Relaxed structures: Na4ZnAs2

In Na4ZnAs2, a fraction x of the As atoms was replaced by P. Every composition used one cell of 7 atoms with 2 of these sites, and the atoms and the lattice relaxed.

Na4ZnAs2 (R-3m), relaxed in PBEsol+U (VASP):
{"group": "R-3m", "cell": {"a": 5.076, "c": 24.988}, "sites": [["As", "6c", 0, 0, 0.0907], ["Na", "6c", 0, 0, 0.2092], ["Na", "6c", 0, 0, 0.3962], ["Zn", "3a", 0, 0, 0]]}

Na4ZnAsP (R3m), relaxed in HSE06 (our DFT code):
{"group": "R3m", "cell": {"a": 5.047, "c": 24.928}, "sites": [["As", "3a", 0, 0, 0.9093], ["Na", "3a", 0, 0, 0.2066], ["Na", "3a", 0, 0, 0.4013], ["Na", "3a", 0, 0, 0.6008], ["Na", "3a", 0, 0, 0.7901], ["P", "3a", 0, 0, 0.0903], ["Zn", "3a", 0, 0, 0.0016]]}

Na4ZnAsP (R3m), relaxed in r2SCAN (our DFT code):
{"group": "R3m", "cell": {"a": 5.023, "c": 24.768}, "sites": [["As", "3a", 0, 0, 0.0904], ["Na", "3a", 0, 0, 0.2098], ["Na", "3a", 0, 0, 0.3956], ["Na", "3a", 0, 0, 0.6026], ["Na", "3a", 0, 0, 0.7932], ["P", "3a", 0, 0, 0.91], ["Zn", "3a", 0, 0, 0.9984]]}

Na4ZnAsP (R3m), relaxed in PBEsol+U (VASP):
{"group": "R3m", "cell": {"a": 5.016, "c": 24.615}, "sites": [["As", "3a", 0, 0, 0.9097], ["Na", "3a", 0, 0, 0.2071], ["Na", "3a", 0, 0, 0.3974], ["Na", "3a", 0, 0, 0.6045], ["Na", "3a", 0, 0, 0.7896], ["P", "3a", 0, 0, 0.09], ["Zn", "3a", 0, 0, 0.0017]]}

Na4ZnP2 (R-3m), relaxed in PBEsol+U (VASP):
{"group": "R-3m", "cell": {"a": 4.957, "c": 24.245}, "sites": [["Na", "6c", 0, 0, 0.2085], ["Na", "6c", 0, 0, 0.3968], ["P", "6c", 0, 0, 0.0896], ["Zn", "3a", 0, 0, 0]]}
